Relaxed structures from a DFT study of interstitial F at the coincidence interface of tetragonal MoSi2(110) with β-Si3N4(0001)

They can include metastable forms and reference structures, such as a clean host or a free molecule. Learned potentials proposed many of the starting structures, and made any amorphous part.

A periodic cell (FMo18N32Si60), relaxed in r2SCAN with the first 23 atoms held:
111
Lattice="6.7653 3.9183 0 -6.7868 3.9183 0 -1.0811 -1.0037 25.6823" pbc="T T T"
Si 0.941 5.972 0.062
Si -1.413 4.756 0.24
Mo -3.772 3.502 0.374
Si 0.759 0.897 0.512
Mo 5.305 3.437 0.501
Si 3.086 4.744 0.546
Mo 0.748 3.453 0.586
N -0.237 2.461 22.421
N 4.633 2.502 22.407
N -4.623 2.764 22.398
Si 1.504 2.248 22.485
Si 3.913 4.116 22.478
Si 1.093 5.274 22.542
N 2.167 3.876 22.606
N -2.298 1.153 23.783
N 2.047 1.276 23.806
Si -4.085 3.576 23.821
Si -1.153 2.476 23.9
N -2.33 3.887 23.904
Si -1.728 5.633 23.895
N 0.05 5.395 23.954
Si -2.576 1.001 25.525
Si 1.743 1.267 25.553
Si -2.641 4.098 2.573
Si -0.382 0.175 2.657
Mo -2.631 1.499 2.746
Mo 1.893 1.476 2.739
Si -4.883 2.805 2.654
Si -0.381 2.789 2.708
Si 4.154 2.779 2.666
Si 1.892 4.096 2.707
Mo -0.375 5.403 2.722
Si 0.777 0.834 4.925
Si -1.491 4.755 4.918
Si 3.027 4.759 4.937
Si 0.746 6.05 4.936
Si -1.498 2.14 4.97
Si 3.025 2.136 4.951
Mo -3.751 3.446 4.96
Mo 0.761 3.443 4.978
Mo 5.278 3.444 4.969
Si -0.368 0.168 7.241
Mo -2.614 1.479 7.212
Mo 1.901 1.482 7.194
Si -4.88 2.793 7.206
Si -0.353 2.789 7.232
Si 4.173 2.803 7.226
Si -2.63 4.093 7.218
Si 1.888 4.094 7.242
Mo -0.367 5.408 7.201
Si 3.041 2.156 9.422
Mo -3.753 3.444 9.418
Mo 0.761 3.456 9.428
Si 0.75 0.822 9.458
Si -1.494 2.128 9.544
Mo 5.278 3.444 9.497
Si -1.456 4.744 9.48
Si 3.022 4.767 9.536
Si 0.756 6.049 9.558
Mo 1.906 1.49 11.506
Si -2.614 4.077 11.579
Mo -2.695 1.51 11.701
Mo -0.337 5.403 11.724
Si 1.924 3.982 11.809
Si -0.35 0.312 11.968
Si 4.141 2.576 11.964
Si -4.95 3.013 12.089
Si -0.438 2.802 12.226
F -0.182 0.084 13.634
N 4.561 2.508 13.766
N -4.526 2.647 13.799
Si 1.516 2.188 13.857
N 2.183 3.883 13.878
Si 3.978 4.187 13.888
Si 1.055 5.234 13.89
N -0.182 2.641 13.974
N -2.353 3.901 15.141
Si -4.085 3.656 15.204
Si -1.681 5.527 15.177
N -2.297 1.07 15.333
N 1.966 1.333 15.303
Si -1.274 2.516 15.273
N 0.077 5.365 15.307
Si 1.456 2.245 16.711
N -0.302 2.456 16.728
N 4.649 2.457 16.665
N -4.602 2.823 16.673
N 2.164 3.878 16.676
Si 3.931 4.078 16.72
Si 1.113 5.315 16.72
N 1.936 1.382 18.15
Si -1.301 2.449 18.15
Si -4.113 3.687 18.117
N -2.352 3.879 18.115
Si -1.642 5.505 18.112
N -2.328 1.001 18.158
N 0.126 5.334 18.159
Si 1.456 2.251 19.592
N -0.309 2.432 19.584
N 4.67 2.449 19.562
N -4.623 2.834 19.56
N 2.167 3.875 19.614
Si 3.931 4.066 19.593
Si 1.115 5.306 19.61
N -2.332 1.014 21.015
N 1.957 1.383 21.02
Si -1.291 2.449 21.026
Si -4.112 3.679 20.997
Si -1.639 5.506 21.011
N -2.349 3.878 21.058
N 0.123 5.313 21.058

A periodic cell (FMo18N32Si60), relaxed in r2SCAN with the first 23 atoms held:
111
Lattice="6.7653 3.9183 0 -6.7868 3.9183 0 -1.0811 -1.0037 25.6823" pbc="T T T"
Si 0.941 5.972 0.062
Si -1.413 4.756 0.24
Mo -3.772 3.502 0.374
Si 0.759 0.897 0.512
Mo 5.305 3.437 0.501
Si 3.086 4.744 0.546
Mo 0.748 3.453 0.586
N -0.237 2.461 22.421
N 4.633 2.502 22.407
N -4.623 2.764 22.398
Si 1.504 2.248 22.485
Si 3.913 4.116 22.478
Si 1.093 5.274 22.542
N 2.167 3.876 22.606
N -2.298 1.153 23.783
N 2.047 1.276 23.806
Si -4.085 3.576 23.821
Si -1.153 2.476 23.9
N -2.33 3.887 23.904
Si -1.728 5.633 23.895
N 0.05 5.395 23.954
Si -2.576 1.001 25.525
Si 1.743 1.267 25.553
Si -2.614 4.095 2.531
Si -0.354 0.17 2.62
Si -4.86 2.799 2.605
Si 4.172 2.768 2.621
Mo -2.6 1.5 2.686
Mo 1.924 1.475 2.681
Si -0.362 2.779 2.667
Si 1.922 4.093 2.666
Mo -0.347 5.401 2.652
Si 0.822 0.822 4.847
Si -1.45 4.743 4.833
Si 0.79 6.042 4.849
Si -1.45 2.128 4.881
Si 3.069 2.123 4.867
Mo -3.707 3.438 4.87
Mo 0.805 3.431 4.888
Mo 5.323 3.43 4.877
Si 3.069 4.745 4.851
Si -0.297 0.157 7.117
Mo -2.557 1.465 7.072
Mo 1.965 1.465 7.081
Si -4.816 2.769 7.09
Si -0.289 2.776 7.113
Si 4.214 2.773 7.092
Si -2.563 4.076 7.111
Si 1.942 4.074 7.123
Mo -0.303 5.385 7.079
Si -1.4 2.117 9.309
Mo -3.654 3.421 9.27
Mo 0.839 3.41 9.298
Mo 5.369 3.42 9.264
Si 3.077 4.703 9.322
Si 0.875 0.794 9.357
Si 3.111 2.115 9.354
Si -1.395 4.741 9.368
Si 0.847 6.027 9.369
Si -0.416 0.199 11.444
Mo -2.605 1.443 11.371
Mo 1.959 1.456 11.504
Si -2.551 4.044 11.466
Mo -0.213 5.391 11.539
Si 1.965 3.925 11.793
Si -0.407 2.768 12.117
Si 4.316 2.437 12.231
Si -5.173 3.144 12.331
F -2.746 1.534 13.364
Si 1.38 2.155 13.842
N -0.352 2.436 13.91
N 1.977 3.937 13.859
Si 0.762 5.288 13.888
N 4.409 2.706 14.018
N -4.943 2.774 14.002
Si 3.62 4.174 14.327
N -2.501 3.919 15.152
N 1.861 1.395 15.336
Si -1.393 2.526 15.295
Si -4.255 3.692 15.283
Si -1.831 5.552 15.306
N -0.097 5.295 15.396
N -2.451 1.116 15.596
Si 1.358 2.271 16.746
N -0.393 2.478 16.744
N -4.739 2.853 16.743
N 2.081 3.899 16.727
N 4.545 2.463 16.801
Si 1 5.329 16.759
Si 3.842 4.081 16.922
N 1.867 1.399 18.17
Si -1.362 2.465 18.191
Si -4.193 3.699 18.158
N -2.427 3.878 18.154
N 0.058 5.321 18.22
Si -1.706 5.492 18.196
N -2.372 1.016 18.29
Si 1.417 2.261 19.615
N 4.626 2.445 19.628
N -0.34 2.454 19.601
N -4.673 2.84 19.592
N 2.137 3.879 19.649
Si 1.08 5.306 19.64
Si 3.899 4.06 19.681
N 1.941 1.384 21.024
Si -1.305 2.458 21.049
Si -4.13 3.683 21.011
Si -1.652 5.493 21.044
N -2.34 1.026 21.054
N -2.368 3.875 21.075
N 0.103 5.304 21.084

A periodic cell (FMo18N32Si60), relaxed in r2SCAN with the first 23 atoms held:
111
Lattice="6.7653 3.9183 0 -6.7868 3.9183 0 -1.0811 -1.0037 25.6823" pbc="T T T"
Si 0.941 5.972 0.062
Si -1.413 4.756 0.24
Mo -3.772 3.502 0.374
Si 0.759 0.897 0.512
Mo 5.305 3.437 0.501
Si 3.086 4.744 0.546
Mo 0.748 3.453 0.586
N -0.237 2.461 22.421
N 4.633 2.502 22.407
N -4.623 2.764 22.398
Si 1.504 2.248 22.485
Si 3.913 4.116 22.478
Si 1.093 5.274 22.542
N 2.167 3.876 22.606
N -2.298 1.153 23.783
N 2.047 1.276 23.806
Si -4.085 3.576 23.821
Si -1.153 2.476 23.9
N -2.33 3.887 23.904
Si -1.728 5.633 23.895
N 0.05 5.395 23.954
Si -2.576 1.001 25.525
Si 1.743 1.267 25.553
Si -2.618 4.075 2.532
Si -0.358 0.15 2.623
Si 4.168 2.748 2.619
Si -4.863 2.779 2.602
Mo -2.605 1.479 2.693
Mo 1.918 1.454 2.687
Si -0.365 2.756 2.666
Si 1.92 4.071 2.671
Mo -0.353 5.38 2.652
Si -1.456 4.702 4.825
Si 0.786 6.001 4.841
Si 0.816 0.785 4.851
Si -1.456 2.086 4.891
Si 3.061 2.087 4.873
Mo -3.714 3.4 4.871
Mo 0.8 3.39 4.897
Mo 5.316 3.392 4.881
Si 3.067 4.705 4.86
Si -0.309 0.098 7.124
Mo -2.56 1.404 7.093
Mo 1.956 1.414 7.098
Si -4.818 2.716 7.074
Si -0.302 2.722 7.125
Si 4.211 2.712 7.099
Si -2.58 4.012 7.1
Si 1.944 4.022 7.136
Mo -0.31 5.327 7.066
Mo -3.667 3.336 9.275
Mo 5.363 3.326 9.285
Mo 0.839 3.363 9.314
Si -1.446 4.637 9.281
Si 0.861 5.97 9.285
Si 0.853 0.748 9.358
Si -1.415 2.025 9.376
Si 3.096 2.038 9.396
Si 3.106 4.644 9.382
Mo -0.256 5.174 11.334
Si -0.185 -0.175 11.43
Mo -2.563 1.312 11.526
Mo 1.956 1.319 11.53
Si -2.561 3.92 11.482
Si 2.132 3.857 11.768
Si 4.317 2.441 12.096
Si -0.414 2.055 12.315
Si -4.559 2.84 12.267
F -0.236 4.915 13.323
N 2.099 3.881 13.828
Si 3.951 4.26 13.85
Si 1.541 2.139 13.875
N 4.559 2.608 13.905
N -0.204 2.373 14
N -4.872 2.696 14.023
Si 1.063 5.172 14.306
N -2.415 3.888 15.15
Si -1.331 2.49 15.299
Si -4.169 3.659 15.303
Si -1.764 5.542 15.278
N -2.395 1.095 15.36
N 1.979 1.37 15.372
N -0.012 5.284 15.591
N -0.344 2.445 16.749
N 2.115 3.911 16.725
Si 1.416 2.265 16.754
N 4.593 2.479 16.751
N -4.657 2.845 16.782
Si 3.885 4.098 16.756
Si 1.07 5.337 16.912
N -2.362 1.021 18.188
N 1.913 1.41 18.188
Si -1.331 2.462 18.178
Si -4.135 3.718 18.184
N -2.376 3.899 18.151
Si -1.679 5.525 18.18
N 0.081 5.353 18.302
Si 1.435 2.273 19.622
N -0.326 2.444 19.6
N 4.634 2.467 19.61
N -4.636 2.85 19.608
N 2.148 3.896 19.649
Si 3.91 4.083 19.621
Si 1.105 5.326 19.693
N -2.34 1.028 21.029
N 1.954 1.392 21.03
Si -1.3 2.458 21.043
Si -4.113 3.695 21.025
Si -1.651 5.51 21.035
N -2.354 3.887 21.074
N 0.105 5.318 21.103

A periodic cell (FMo18N32Si60), relaxed in r2SCAN with the first 23 atoms held:
111
Lattice="6.7653 3.9183 0 -6.7868 3.9183 0 -1.0811 -1.0037 25.6823" pbc="T T T"
Si 0.941 5.972 0.062
Si -1.413 4.756 0.24
Mo -3.772 3.502 0.374
Si 0.759 0.897 0.512
Mo 5.305 3.437 0.501
Si 3.086 4.744 0.546
Mo 0.748 3.453 0.586
N -0.237 2.461 22.421
N 4.633 2.502 22.407
N -4.623 2.764 22.398
Si 1.504 2.248 22.485
Si 3.913 4.116 22.478
Si 1.093 5.274 22.542
N 2.167 3.876 22.606
N -2.298 1.153 23.783
N 2.047 1.276 23.806
Si -4.085 3.576 23.821
Si -1.153 2.476 23.9
N -2.33 3.887 23.904
Si -1.728 5.633 23.895
N 0.05 5.395 23.954
Si -2.576 1.001 25.525
Si 1.743 1.267 25.553
Si -2.614 4.083 2.548
Si -0.354 0.156 2.634
Si -4.856 2.788 2.625
Si 4.177 2.757 2.638
Mo -2.6 1.487 2.711
Mo 1.923 1.461 2.704
Si -0.357 2.768 2.686
Si 1.923 4.079 2.683
Mo -0.347 5.388 2.679
Si 0.824 0.801 4.875
Si -1.449 2.105 4.924
Si 3.071 2.102 4.899
Mo -3.703 3.415 4.907
Mo 0.809 3.409 4.928
Mo 5.326 3.41 4.911
Si -1.445 4.718 4.865
Si 3.076 4.724 4.892
Si 0.797 6.017 4.881
Mo -2.553 1.436 7.141
Mo 1.975 1.428 7.126
Si -4.806 2.741 7.139
Si 4.226 2.744 7.134
Mo -0.297 5.356 7.12
Si -0.298 0.124 7.163
Si -0.286 2.739 7.169
Si -2.564 4.042 7.163
Si 1.958 4.046 7.175
Mo 0.851 3.371 9.331
Mo 5.373 3.369 9.332
Si 0.861 0.755 9.384
Si -1.418 2.078 9.447
Si 3.119 2.095 9.37
Mo -3.65 3.377 9.369
Si -1.365 4.683 9.381
Si 0.863 5.985 9.395
Si 3.104 4.672 9.485
Si -0.388 0.176 11.512
Mo 1.938 1.447 11.492
Si -2.549 4.223 11.513
Mo -0.174 5.33 11.549
Mo -2.565 1.293 11.637
Si 2.023 3.892 11.884
Si -0.247 2.735 12.103
Si 4.377 2.585 12.177
Si -5.195 3.151 12.394
F -2.64 3.104 12.829
Si 1.458 2.134 13.875
N -0.281 2.444 13.895
N 2.057 3.878 13.883
Si 0.859 5.218 13.928
N 4.478 2.597 13.966
N -4.871 2.722 14.024
Si 3.833 4.214 13.962
N -2.454 3.904 15.24
Si -1.348 2.525 15.266
Si -4.195 3.655 15.315
Si -1.794 5.528 15.291
N -2.416 1.12 15.376
N 1.903 1.35 15.352
N -0.055 5.267 15.391
Si 1.393 2.263 16.741
N -0.364 2.457 16.724
N 2.099 3.891 16.71
N 4.581 2.484 16.755
N -4.702 2.824 16.761
Si 3.861 4.101 16.766
Si 1.028 5.305 16.764
N -2.376 1.022 18.191
N 1.889 1.394 18.173
Si -1.349 2.466 18.161
Si -4.169 3.695 18.165
N -2.407 3.89 18.16
N 0.068 5.323 18.213
Si -1.695 5.513 18.169
Si 1.425 2.263 19.608
N -0.337 2.443 19.588
N 4.636 2.461 19.607
N -4.662 2.839 19.597
N 2.14 3.884 19.637
Si 3.902 4.076 19.618
Si 1.084 5.308 19.635
N -2.344 1.024 21.029
N 1.945 1.388 21.026
Si -1.304 2.455 21.035
Si -4.124 3.686 21.01
Si -1.651 5.504 21.028
N -2.363 3.882 21.076
N 0.105 5.309 21.082

A periodic cell (FMo18N32Si60), relaxed in r2SCAN with the first 23 atoms held:
111
Lattice="6.7653 3.9183 0 -6.7868 3.9183 0 -1.0811 -1.0037 25.6823" pbc="T T T"
Si 0.941 5.972 0.062
Si -1.413 4.756 0.24
Mo -3.772 3.502 0.374
Si 0.759 0.897 0.512
Mo 5.305 3.437 0.501
Si 3.086 4.744 0.546
Mo 0.748 3.453 0.586
N -0.237 2.461 22.421
N 4.633 2.502 22.407
N -4.623 2.764 22.398
Si 1.504 2.248 22.485
Si 3.913 4.116 22.478
Si 1.093 5.274 22.542
N 2.167 3.876 22.606
N -2.298 1.153 23.783
N 2.047 1.276 23.806
Si -4.085 3.576 23.821
Si -1.153 2.476 23.9
N -2.33 3.887 23.904
Si -1.728 5.633 23.895
N 0.05 5.395 23.954
Si -2.576 1.001 25.525
Si 1.743 1.267 25.553
Si -0.358 0.162 2.642
Si -4.86 2.792 2.634
Si 4.174 2.764 2.648
Si -2.618 4.087 2.556
Mo -2.605 1.49 2.721
Mo 1.918 1.465 2.715
Si -0.36 2.774 2.694
Si 1.917 4.083 2.69
Mo -0.351 5.392 2.694
Si 0.818 0.808 4.893
Si -1.456 2.116 4.934
Si 3.067 2.111 4.915
Mo -3.71 3.422 4.926
Mo 0.801 3.421 4.943
Mo 5.318 3.42 4.932
Si -1.449 4.732 4.887
Si 3.066 4.734 4.903
Si 0.787 6.027 4.901
Mo 1.959 1.451 7.142
Si -0.307 0.132 7.195
Mo -2.554 1.438 7.164
Si -4.825 2.751 7.164
Si -0.291 2.758 7.182
Si 4.222 2.761 7.171
Si -2.569 4.061 7.17
Si 1.941 4.058 7.201
Mo -0.308 5.375 7.155
Mo -3.658 3.409 9.336
Si 0.878 0.755 9.395
Si -1.419 2.1 9.418
Si 3.107 2.109 9.393
Mo 0.834 3.395 9.384
Mo 5.361 3.388 9.429
Si -1.374 4.711 9.426
Si 3.066 4.711 9.453
Si 0.831 5.994 9.549
Mo 2.006 1.394 11.497
Si -2.479 4.008 11.514
Si -0.326 0.498 11.55
Mo -2.604 1.419 11.55
Mo -0.31 5.338 11.726
Si 1.974 3.969 11.865
Si 4.172 2.567 11.993
Si -0.404 2.793 12.227
Si -4.38 3.008 12.392
F -6.922 3.359 12.849
N 4.499 2.54 13.814
Si 1.52 2.126 13.865
N 2.144 3.849 13.864
Si 3.932 4.241 13.854
N -0.208 2.5 13.959
N -4.746 2.656 14.046
Si 0.989 5.176 13.978
N -2.422 3.878 15.147
Si -1.764 5.517 15.202
N -2.338 1.065 15.336
Si -1.318 2.502 15.271
Si -4.166 3.64 15.317
N 1.932 1.334 15.354
N -0.014 5.283 15.371
Si 1.412 2.255 16.735
N -0.346 2.454 16.733
N 4.598 2.454 16.692
N 2.119 3.886 16.69
Si 3.889 4.078 16.725
N -4.67 2.817 16.766
Si 1.053 5.304 16.765
N -2.394 3.88 18.136
Si -1.684 5.504 18.134
N -2.36 1 18.165
N 1.903 1.392 18.172
Si -1.339 2.45 18.157
Si -4.155 3.693 18.167
N 0.08 5.324 18.201
Si 1.43 2.261 19.605
N -0.334 2.436 19.587
N 4.641 2.452 19.581
N -4.653 2.837 19.596
N 2.143 3.882 19.628
Si 3.908 4.069 19.601
Si 1.089 5.308 19.632
N -2.342 1.017 21.02
N 1.948 1.388 21.026
Si -1.303 2.451 21.032
Si -4.122 3.686 21.01
Si -1.651 5.505 21.018
N -2.361 3.88 21.069
N 0.107 5.311 21.077

A periodic cell (FMo18N32Si60), relaxed in r2SCAN with the first 23 atoms held:
111
Lattice="6.7653 3.9183 0 -6.7868 3.9183 0 -1.0811 -1.0037 25.6823" pbc="T T T"
Si 0.941 5.972 0.062
Si -1.413 4.756 0.24
Mo -3.772 3.502 0.374
Si 0.759 0.897 0.512
Mo 5.305 3.437 0.501
Si 3.086 4.744 0.546
Mo 0.748 3.453 0.586
N -0.237 2.461 22.421
N 4.633 2.502 22.407
N -4.623 2.764 22.398
Si 1.504 2.248 22.485
Si 3.913 4.116 22.478
Si 1.093 5.274 22.542
N 2.167 3.876 22.606
N -2.298 1.153 23.783
N 2.047 1.276 23.806
Si -4.085 3.576 23.821
Si -1.153 2.476 23.9
N -2.33 3.887 23.904
Si -1.728 5.633 23.895
N 0.05 5.395 23.954
Si -2.576 1.001 25.525
Si 1.743 1.267 25.553
Si -0.339 0.15 2.638
Si -4.84 2.783 2.634
Si 4.195 2.752 2.648
Si -2.6 4.078 2.551
Mo -2.584 1.481 2.717
Mo 1.938 1.456 2.711
Si -0.339 2.763 2.696
Si 1.937 4.072 2.688
Mo -0.33 5.385 2.687
Si 0.854 0.792 4.888
Si -1.42 2.094 4.937
Si 3.101 2.094 4.912
Mo -3.674 3.405 4.916
Mo 0.838 3.4 4.942
Mo 5.354 3.401 4.928
Si -1.416 4.708 4.872
Si 3.106 4.713 4.904
Si 0.823 6.006 4.889
Mo 2.015 1.42 7.143
Si -4.767 2.725 7.139
Mo -0.258 5.345 7.141
Si -0.255 0.108 7.188
Mo -2.506 1.41 7.163
Si -0.244 2.732 7.186
Si 4.271 2.729 7.169
Si -2.522 4.026 7.168
Si 2.003 4.029 7.196
Mo -3.603 3.336 9.344
Si 0.929 0.771 9.401
Si 3.177 2.06 9.41
Mo 0.916 3.359 9.374
Mo 5.436 3.361 9.397
Si -1.368 4.659 9.393
Si 0.923 5.957 9.378
Si -1.335 2.036 9.457
Si 3.183 4.656 9.545
Mo 2.051 1.395 11.528
Si -2.489 3.877 11.527
Mo -0.19 5.239 11.497
Si -6.701 3.772 11.559
Mo -2.455 1.351 11.715
Si 2.019 3.997 11.89
Si -0.293 2.778 12.082
Si -4.599 2.754 12.221
Si -2.437 6.081 12.34
F -0.811 0.283 12.919
Si 1.373 2.152 13.861
N -0.368 2.522 13.871
N 1.913 3.897 13.88
Si 0.714 5.281 13.877
N 4.298 2.587 14.03
N -4.87 2.681 13.961
Si 3.644 4.21 13.989
Si -1.429 2.521 15.236
N -2.529 3.903 15.153
N 1.798 1.334 15.327
Si -4.273 3.644 15.256
Si -1.872 5.534 15.317
N -2.484 1.102 15.369
N -0.132 5.327 15.386
Si 1.321 2.258 16.722
N -0.436 2.465 16.698
N -4.75 2.829 16.731
N 2.035 3.889 16.694
Si 0.972 5.317 16.743
N 4.506 2.474 16.78
Si 3.798 4.098 16.773
Si -4.216 3.697 18.138
N -2.451 3.891 18.139
N -2.418 1.02 18.188
N 1.834 1.392 18.153
Si -1.395 2.466 18.151
N 0.03 5.327 18.209
Si -1.734 5.51 18.178
Si 1.395 2.261 19.597
N -0.368 2.445 19.574
N 4.611 2.459 19.616
N -4.687 2.841 19.583
N 2.114 3.881 19.63
Si 3.876 4.074 19.621
Si 1.06 5.308 19.625
N -2.357 1.024 21.027
N 1.927 1.387 21.016
Si -1.315 2.456 21.034
Si -4.139 3.685 20.999
Si -1.661 5.502 21.03
N -2.376 3.881 21.07
N 0.096 5.308 21.082

A slab (FMo18N32Si60), relaxed in r2SCAN with the first 23 atoms held:
111
Lattice="6.7653 3.9183 0 -6.7868 3.9183 0 0 0 36.77" pbc="T T F"
N -0.237 2.461 15.292
N -4.623 2.764 15.269
Si 3.913 4.116 15.349
N -2.154 6.42 15.278
Si 1.504 2.248 15.356
Si 1.093 5.274 15.412
N 2.167 3.876 15.477
N 2.047 1.276 16.677
Si -4.085 3.576 16.692
N 4.467 5.071 16.654
Si -1.153 2.476 16.771
N -2.33 3.887 16.775
N 0.05 5.395 16.824
Si -1.728 5.633 16.766
Si 1.743 1.267 18.424
Si 4.189 4.919 18.395
Si -0.14 4.968 18.615
Si -2.494 3.752 18.793
Mo 1.912 6.416 18.927
Mo -0.333 2.449 19.139
Si 2.005 3.74 19.099
Si 6.443 3.812 19.066
Mo -2.563 6.351 19.054
F 0.204 5.335 5.392
N 2.143 3.89 6.516
N -0.3 2.418 6.732
N -4.642 2.812 6.747
Si 1.144 5.404 6.651
N -2.22 6.378 6.759
Si 1.297 2.446 6.926
Si 3.796 3.852 6.954
N 1.968 1.421 8.143
Si -1.315 2.442 8.059
Si -4.113 3.676 8.055
N -2.353 3.875 8.083
N 0.134 5.303 8.112
Si -1.632 5.499 8.055
N 4.364 4.942 8.155
Si 1.419 2.248 9.603
N -0.341 2.4 9.578
N -4.63 2.868 9.576
N 2.16 3.868 9.558
Si 3.937 4.035 9.609
Si 1.126 5.34 9.551
N -2.089 6.36 9.585
N 1.935 1.39 11.032
Si -1.313 2.441 11.004
Si -4.117 3.692 10.996
N -2.353 3.876 11.022
N 4.425 4.913 11.033
N 0.144 5.311 11.022
Si -1.619 5.494 11
N -4.625 2.836 12.445
Si 1.452 2.254 12.465
N -0.313 2.427 12.451
N 2.172 3.87 12.502
Si 3.935 4.057 12.466
Si 1.123 5.301 12.47
N -2.104 6.365 12.451
N 1.957 1.384 13.899
Si -1.292 2.447 13.888
Si -4.111 3.682 13.866
N -2.348 3.877 13.948
N 4.434 4.931 13.893
N 0.128 5.307 13.933
Si -1.631 5.502 13.883
Si -3.726 3.094 21.123
Si 5.299 3.088 21.207
Si -3.717 5.694 21.208
Si 0.8 5.721 21.199
Mo 0.809 0.472 21.292
Si -1.465 1.787 21.253
Si 0.807 3.094 21.254
Mo -1.46 4.4 21.274
Mo 3.049 4.416 21.296
Si 1.936 1.134 23.496
Mo -0.324 2.44 23.528
Mo 4.191 2.444 23.521
Si -2.575 3.756 23.454
Si 1.944 3.758 23.472
Si 6.461 3.753 23.468
Si -0.341 5.049 23.477
Si 4.181 5.054 23.508
Mo 1.928 6.364 23.514
Si -3.716 3.094 25.744
Si 0.806 5.713 25.746
Mo 0.814 0.484 25.767
Si -1.441 1.795 25.759
Si 3.077 1.794 25.754
Si 0.803 3.095 25.757
Si 5.321 3.091 25.752
Mo -1.454 4.403 25.763
Mo 3.062 4.402 25.769
Si 1.927 1.127 28.037
Mo -0.32 2.443 28.009
Mo 4.198 2.443 28.008
Si -2.566 3.758 28.037
Si 1.951 3.759 28.041
Si 6.469 3.758 28.039
Si -0.343 5.046 28.035
Si 4.174 5.046 28.038
Mo 1.928 6.361 28.005
Mo 0.815 0.483 30.198
Mo -1.455 4.402 30.198
Mo 3.063 4.402 30.199
Si -1.425 1.81 30.273
Si 3.093 1.81 30.272
Si -3.732 3.076 30.272
Si 0.785 3.075 30.274
Si 5.302 3.075 30.273
Si 0.823 5.728 30.269

A slab (FMo18N32Si60), relaxed in r2SCAN with the first 23 atoms held:
111
Lattice="6.7653 3.9183 0 -6.7868 3.9183 0 0 0 36.77" pbc="T T F"
N -0.237 2.461 15.292
N -4.623 2.764 15.269
Si 3.913 4.116 15.349
N -2.154 6.42 15.278
Si 1.504 2.248 15.356
Si 1.093 5.274 15.412
N 2.167 3.876 15.477
N 2.047 1.276 16.677
Si -4.085 3.576 16.692
N 4.467 5.071 16.654
Si -1.153 2.476 16.771
N -2.33 3.887 16.775
N 0.05 5.395 16.824
Si -1.728 5.633 16.766
Si 1.743 1.267 18.424
Si 4.189 4.919 18.395
Si -0.14 4.968 18.615
Si -2.494 3.752 18.793
Mo 1.912 6.416 18.927
Mo -0.333 2.449 19.139
Si 2.005 3.74 19.099
Si 6.443 3.812 19.066
Mo -2.563 6.351 19.054
N 2.169 3.866 6.498
N -0.301 2.463 6.699
N -4.592 2.794 6.699
N -2.16 6.348 6.703
Si 1.282 2.416 6.935
Si 3.868 3.821 6.936
Si 1.354 5.357 6.942
Si -1.312 2.446 8.045
Si -4.104 3.682 8.044
Si -1.638 5.479 8.048
N 1.977 1.416 8.137
N -2.352 3.869 8.073
N 4.381 4.925 8.137
N 0.143 5.255 8.146
N 2.169 3.866 9.544
Si 1.424 2.24 9.604
N -0.336 2.396 9.563
N -4.634 2.862 9.563
Si 3.951 4.034 9.604
Si 1.13 5.324 9.615
N -2.08 6.352 9.566
N 1.94 1.386 11.025
Si -1.308 2.441 11.001
Si -4.111 3.687 10.997
N -2.352 3.87 11.017
N 4.431 4.91 11.022
N 0.135 5.306 11.041
Si -1.632 5.486 11.004
N -0.31 2.424 12.444
N -4.625 2.833 12.44
N -2.109 6.363 12.444
Si 1.453 2.251 12.467
N 2.172 3.87 12.489
Si 3.936 4.058 12.466
Si 1.123 5.301 12.49
N 1.958 1.383 13.893
Si -1.289 2.448 13.892
Si -4.109 3.679 13.871
N -2.347 3.876 13.938
N 4.435 4.931 13.885
N 0.124 5.307 13.933
Si -1.637 5.502 13.889
Si -3.726 3.094 21.124
Si 5.298 3.089 21.207
Si -3.717 5.695 21.21
Si 0.8 5.722 21.202
Mo 0.809 0.473 21.288
Si -1.465 1.788 21.254
Si 0.807 3.095 21.255
Mo -1.459 4.4 21.272
Mo 3.05 4.417 21.293
Si 1.936 1.135 23.496
Mo -0.324 2.441 23.524
Mo 4.192 2.444 23.517
Si -2.576 3.756 23.456
Si 1.944 3.759 23.472
Si 6.462 3.753 23.467
Si -0.341 5.05 23.482
Si 4.181 5.054 23.509
Mo 1.928 6.364 23.513
Si -3.715 3.095 25.746
Si 5.322 3.091 25.747
Mo 0.813 0.488 25.761
Si -1.444 1.796 25.76
Si 3.076 1.791 25.756
Si 0.803 3.097 25.752
Mo -1.456 4.402 25.761
Mo 3.064 4.4 25.763
Si 0.811 5.717 25.766
Si 1.925 1.117 28.039
Mo -0.325 2.443 27.998
Mo 4.195 2.439 27.996
Si 1.952 3.756 28.034
Si 6.466 3.76 28.033
Si -0.336 5.05 28.03
Si 4.164 5.05 28.04
Mo 1.923 6.358 28.002
Si -2.577 3.753 28.062
Mo 0.793 0.504 30.202
Si -1.456 1.828 30.234
Si 0.793 3.081 30.239
Si 5.308 3.084 30.239
Mo -1.426 4.418 30.193
Mo 3.069 4.374 30.203
Si -3.691 5.686 30.233
Si 0.849 5.741 30.266
Si -3.717 3.084 30.613
F -3.622 3.158 32.263
